Relaxed surfaces of SrTaO2N (Cmcm)

Miller indices refer to the conventional cell with roughly a = 4.0 Å, b = 17.7 Å, c = 4.0 Å. A slab's termination, or an adsorbate's site, needn't be the most stable one. Unless it was free, the lattice is the bulk crystal's, which may come from another functional.

A (010) slab (4 N, 8 O, 4 Sr and 4 Ta atoms), relaxed in r2SCAN+rVV10:
20
Lattice="3.9619 0 0 0 4.0855 0 0 0 30.1894" pbc="T T F"
O 0 3.064 7.722
Sr 1.981 1.021 7.986
O 1.981 3.064 9.507
Ta 0 3.064 9.702
N 0 1.021 9.874
N 0 3.064 11.812
Ta 0 1.021 11.978
O 1.981 1.021 12.188
Sr 1.981 3.064 13.746
O 0 1.021 13.991
O 1.981 3.064 16.198
Sr 0 1.021 16.444
O 0 3.064 18.002
Ta 1.981 3.064 18.211
N 1.981 1.021 18.377
N 1.981 3.064 20.316
Ta 1.981 1.021 20.487
O 0 1.021 20.682
Sr 0 3.064 22.203
O 1.981 1.021 22.468

A (010) slab (6 N, 12 O, 6 Sr and 6 Ta atoms), relaxed in r2SCAN+rVV10 with the first 10 atoms held:
30
Lattice="3.9619 0 0 0 4.0855 0 0 0 38.6878" pbc="T T F"
O 1.981 3.064 16.198
Sr 0 1.021 16.441
O 0 3.064 17.995
Ta 1.981 3.064 18.216
N 1.981 1.021 18.385
N 1.981 3.064 20.303
Ta 1.981 1.021 20.472
O 0 1.021 20.693
Sr 0 3.064 22.247
O 1.981 1.021 22.489
O 0 3.064 7.722
Sr 1.981 1.021 7.986
O 1.981 3.064 9.507
Ta 0 3.064 9.702
N 0 1.021 9.874
N 0 3.064 11.812
Ta 0 1.021 11.978
O 1.981 1.021 12.188
Sr 1.981 3.064 13.746
O 0 1.021 13.991
O 0 3.064 24.696
Sr 1.981 1.021 24.942
O 1.981 3.064 26.5
Ta 0 3.064 26.71
N 0 1.021 26.876
N 0 3.064 28.814
Ta 0 1.021 28.986
O 1.981 1.021 29.181
Sr 1.981 3.064 30.701
O 0 1.021 30.966
